Relaxed surfaces of RbNbO3 (P4mm)

Miller indices refer to the conventional cell with roughly a = 4.0 Å, c = 4.4 Å. A slab's termination, or an adsorbate's site, needn't be the most stable one. Unless it was free, the lattice is the bulk crystal's, which may come from another functional.

A (210) slab (16 Nb, 48 O and 16 Rb atoms), relaxed in r2SCAN+rVV10 with the first 30 atoms held:
80
Lattice="9.8911 0 0 6.2407 7.6738 0 0 0 29.298" pbc="T T F"
Rb 1.598 0.8 12.416
O 6.497 0.897 12.416
Rb 9.663 4.637 12.416
O 4.672 4.734 12.416
O 8.917 2.048 13.309
O 3.932 2.13 13.309
Nb 3.15 3.774 13.309
O 7.092 5.885 13.309
O 11.998 5.967 13.309
Nb 11.216 7.611 13.309
Rb 6.437 3.102 14.202
O 11.337 3.199 14.202
Rb 14.503 6.939 14.202
O 9.511 7.036 14.202
O 5.69 0.514 15.096
O 0.706 0.595 15.096
Nb 9.815 2.239 15.096
O 3.865 4.35 15.096
O 8.772 4.432 15.096
Nb 7.99 6.076 15.096
Rb 3.211 1.568 15.989
O 8.11 1.665 15.989
Rb 11.277 5.405 15.989
O 6.285 5.502 15.989
Nb 6.589 0.705 16.882
O 10.53 2.816 16.882
O 5.546 2.897 16.882
Nb 4.763 4.541 16.882
O 8.705 6.653 16.882
O 13.611 6.734 16.882
O 5.439 3.402 7.379
O 13.682 6.641 7.507
Nb 6.466 0.532 7.967
O 10.496 2.819 8.076
Nb 4.47 4.737 8.131
O 8.749 6.684 8.07
Rb 0.146 0.132 8.415
Rb 8.093 3.984 8.413
O 4.924 0.079 8.667
O 12.893 3.994 8.821
O 7.331 1.241 9.349
O 5.445 5.195 9.603
Nb 11.254 2.957 9.685
Nb 9.431 6.766 9.719
O 2.253 1.339 9.768
O 10.33 5.159 9.775
Rb 4.737 2.312 10.606
O 9.575 2.432 10.628
O 7.79 6.25 10.635
Rb 12.781 6.161 10.719
O 7.101 3.642 11.454
O 12.173 3.618 11.547
O 10.374 7.466 11.506
O 15.175 7.508 11.463
Nb 6.373 5.31 11.642
Nb 8.221 1.501 11.66
Rb 0.104 0.089 17.728
O 4.917 0.187 17.725
Rb 8.17 3.926 17.728
O 12.983 4.024 17.727
O 7.214 1.291 18.682
O 2.435 1.401 18.744
O 5.388 5.128 18.684
O 10.501 5.238 18.744
Nb 11.606 3.103 18.816
Nb 9.78 6.939 18.815
O 9.882 2.598 19.775
O 8.058 6.435 19.774
Nb 8.335 1.564 20.237
Rb 4.908 2.372 20.164
Nb 6.51 5.401 20.237
Rb 12.975 6.208 20.166
O 7.372 3.758 20.281
O 15.438 7.596 20.282
O 12.255 3.599 20.437
O 10.43 7.436 20.436
Rb 1.764 0.892 21.558
Rb 9.829 4.729 21.558
O 7.584 1.578 21.84
O 5.758 5.414 21.84

A (221) slab (11 Nb, 33 O and 11 Rb atoms), relaxed in r2SCAN+rVV10 with the first 20 atoms held:
55
Lattice="5.6491 0 0 2.8246 8.9549 0 0 0 30.642" pbc="T T F"
Rb 5.649 2.216 12.674
O 4.237 8.607 13.311
O 7.061 8.607 13.311
Nb 2.825 4.332 13.378
O 2.825 6.06 13.952
Rb 5.649 6.248 14.015
O 1.412 3.684 14.651
O 4.237 3.684 14.651
Nb 2.825 8.364 14.718
O 5.649 1.137 15.293
Rb 2.825 1.325 15.355
O 4.237 7.716 15.991
O 7.061 7.716 15.991
Nb 5.649 3.441 16.058
O 5.649 5.169 16.633
Rb 2.825 5.357 16.695
O 1.412 2.793 17.331
O 4.237 2.793 17.331
Nb 5.649 7.473 17.399
O 2.825 0.246 17.973
O 0.477 1.336 7.861
Rb 5.51 8.337 8.175
Nb 2.732 6.091 8.299
O 2.668 7.849 8.575
O 6.895 5.333 9.053
O 4.232 5.423 9.105
Nb 5.665 1.204 9.561
Rb 2.778 3.033 9.799
O 5.576 3.011 10.042
O 4.062 0.518 10.454
O 1.429 0.514 10.58
Nb 5.622 5.12 10.719
O 5.63 6.907 11.146
Rb 2.807 7.15 11.384
O 4.177 4.599 11.861
O 7.062 4.596 11.853
Nb 2.838 0.248 12.106
O 2.826 2.013 12.525
Rb 5.649 0.366 18.063
O 4.252 6.804 18.548
O 7.046 6.804 18.548
Nb 2.825 2.505 18.848
O 2.825 4.291 19.286
Rb 5.649 4.428 19.45
O 1.388 1.972 19.983
O 4.261 1.972 19.983
Nb 2.825 6.342 20.165
O 2.825 8.259 20.757
O 4.158 5.795 21.245
O 7.141 5.795 21.245
Nb 5.65 1.107 21.31
Rb 5.65 7.915 22.154
O 1.308 1.322 22.546
O 4.344 1.324 22.547
Rb 2.825 3.598 22.485

A (100) slab (5 Nb, 15 O and 5 Rb atoms), relaxed in r2SCAN+rVV10 with the first 10 atoms held:
25
Lattice="3.9945 0 0 0 4.2489 0 0 0 33.8753" pbc="T T F"
O 0 1.981 13.942
Nb 1.997 2.194 13.942
O 1.997 4.015 13.942
O 1.997 1.981 15.939
Rb 0 4.212 15.939
O 0 1.981 17.936
Nb 1.997 2.194 17.936
O 1.997 4.015 17.936
O 1.997 1.981 19.934
Rb 0 4.212 19.934
Rb 0 4.215 7.727
O 1.997 1.986 8.004
Nb 1.997 2.185 9.817
O 1.997 4.038 9.895
O 0 1.974 9.973
Rb 0 4.196 11.905
O 1.997 1.974 12.041
Nb 1.997 2.153 21.839
O 0 1.932 21.977
O 1.997 3.981 21.97
Rb 0 4.139 23.977
O 1.997 1.949 24.052
Nb 1.997 2.073 25.883
O 1.997 3.875 26.095
O 0 1.821 26.159

A (101) slab (6 Nb, 18 O and 6 Rb atoms), relaxed in r2SCAN+rVV10 with the first 12 atoms held:
30
Lattice="3.9945 0 0 0 5.8317 0 0 0 33.3001" pbc="T T F"
O 1.997 4.653 13.709
O 1.997 1.803 13.771
O 0 0.435 15.226
Rb 0 3.429 15.299
Nb 1.997 0.59 15.372
O 1.997 1.917 16.619
O 1.997 4.898 16.681
O 0 3.53 18.136
Rb 0 0.693 18.21
Nb 1.997 3.686 18.282
O 1.997 5.012 19.529
O 1.997 2.162 19.591
O 1.997 1.195 8.085
Rb 0 3.119 8.925
O 0 0.056 9.591
Nb 1.997 0.397 9.674
O 1.997 4.469 10.794
O 1.997 1.749 10.904
O 0 3.204 12.334
Rb 0 0.363 12.428
Nb 1.997 3.363 12.366
O 0 0.711 21.006
Rb 0 3.672 21.001
Nb 1.997 0.863 21.061
O 1.997 5.105 22.441
O 1.997 2.004 22.536
Nb 1.997 3.8 23.746
O 0 3.448 23.794
Rb 0 0.689 24.426
O 1.997 4.695 25.266

A (221) slab (11 Nb, 33 O and 11 Rb atoms), relaxed in r2SCAN+rVV10 with the first 20 atoms held:
55
Lattice="5.6491 0 0 2.8246 8.9549 0 0 0 30.0058" pbc="T T F"
O 2.825 2.028 12.612
Rb 5.649 2.216 12.674
O 4.237 8.607 13.311
O 7.061 8.607 13.311
Nb 2.825 4.332 13.378
O 2.825 6.06 13.952
Rb 5.649 6.248 14.015
O 1.412 3.684 14.651
O 4.237 3.684 14.651
Nb 2.825 8.364 14.718
O 5.649 1.137 15.293
Rb 2.825 1.325 15.355
O 4.237 7.716 15.991
O 7.061 7.716 15.991
Nb 5.649 3.441 16.058
O 5.649 5.169 16.633
Rb 2.825 5.357 16.695
O 1.412 2.793 17.331
O 4.237 2.793 17.331
Nb 5.649 7.473 17.399
O 2.825 6.766 7.011
Nb 2.825 5.355 8.01
O 1.36 1.585 8.084
O 4.289 1.585 8.084
Rb 5.649 8.254 8.206
O 4.251 5.514 9.105
O 7.047 5.514 9.105
Nb 5.649 1.54 9.234
Rb 2.825 2.96 10.014
O 5.649 3.305 9.988
O 1.415 0.548 10.636
O 4.234 0.548 10.636
Nb 5.649 5.158 10.779
O 5.649 6.958 11.135
Rb 2.825 7.246 11.262
Nb 2.825 0.301 11.934
O 4.212 4.656 11.935
O 7.086 4.656 11.935
O 2.825 0.348 18.002
Rb 5.649 0.275 17.959
Nb 2.825 2.459 18.623
O 4.273 6.832 18.591
O 7.025 6.832 18.591
O 2.825 4.19 19.269
Rb 5.649 4.437 19.432
O 1.493 1.865 20.095
O 4.156 1.865 20.095
Nb 2.825 6.277 20.166
O 2.825 8.262 20.813
Nb 5.649 1.184 20.987
O 4.157 5.735 21.228
O 7.141 5.735 21.228
Rb 5.649 7.987 21.168
Rb 2.825 3.539 22.351
O 5.649 1.771 22.652

A (112) slab (7 Nb, 21 O and 7 Rb atoms), relaxed in r2SCAN+rVV10 with the first 12 atoms held:
35
Lattice="5.6491 0 0 0 7.0686 0 0 0 27.6267" pbc="T T F"
O 1.412 0.359 12.109
O 4.237 0.359 12.109
O 0 2.71 12.885
Rb 2.825 2.829 13.043
Nb 2.825 6.427 13.128
O 1.412 5.17 13.807
O 4.237 5.17 13.807
O 2.825 0.453 14.583
Rb 0 0.571 14.741
Nb 0 4.169 14.826
O 1.412 2.912 15.504
O 4.237 2.912 15.504
Rb 0 2.187 7.544
O 1.545 4.513 8.348
O 4.104 4.513 8.348
Nb 0 5.558 8.289
O 0 7.061 9.324
Rb 2.825 0.216 9.563
Nb 2.825 3.737 9.78
O 1.413 2.536 10.26
O 4.236 2.536 10.26
O 2.825 4.983 11.063
Nb 0 1.542 11.518
Rb 0 5.058 11.515
O 0 5.314 16.144
Nb 2.825 2.093 16.687
Rb 2.825 5.449 16.817
O 1.463 0.74 17.206
O 4.186 0.74 17.206
O 2.825 3.082 18.112
Nb 0 0.258 18.326
O 0.733 5.547 18.902
O 4.916 5.547 18.902
O 0 1.217 19.791
Rb 0 3.638 20.549

A (111) slab (6 Nb, 18 O and 6 Rb atoms), relaxed in r2SCAN+rVV10 with the first 10 atoms held:
30
Lattice="5.6491 0 0 2.8246 5.1021 0 0 0 28.7785" pbc="T T F"
Nb 2.825 2.238 12.654
O 1.412 1.279 13.712
O 4.237 1.279 13.712
O 2.825 3.754 13.662
Rb 5.649 3.919 13.772
Nb 5.649 0.674 15.007
O 5.649 2.191 16.015
Rb 2.825 2.355 16.124
O 4.237 4.817 16.065
O 7.061 4.817 16.065
Nb 5.649 0.326 8.297
Rb 2.825 2.043 8.856
O 5.649 2.047 8.925
O 4.3 4.502 8.865
O 6.998 4.502 8.865
Nb 5.649 3.781 10.334
O 2.825 0.286 11.235
O 4.233 2.905 11.298
O 7.066 2.905 11.298
Rb 5.649 0.42 11.508
Nb 5.649 4.265 17.347
O 2.825 0.669 18.302
O 4.302 3.249 18.454
O 6.996 3.249 18.454
Rb 5.649 0.85 18.673
Nb 2.825 2.793 19.622
O 2.825 4.161 20.726
O 2.077 1.437 20.902
O 3.572 1.437 20.902
Rb 5.649 3.973 21.442
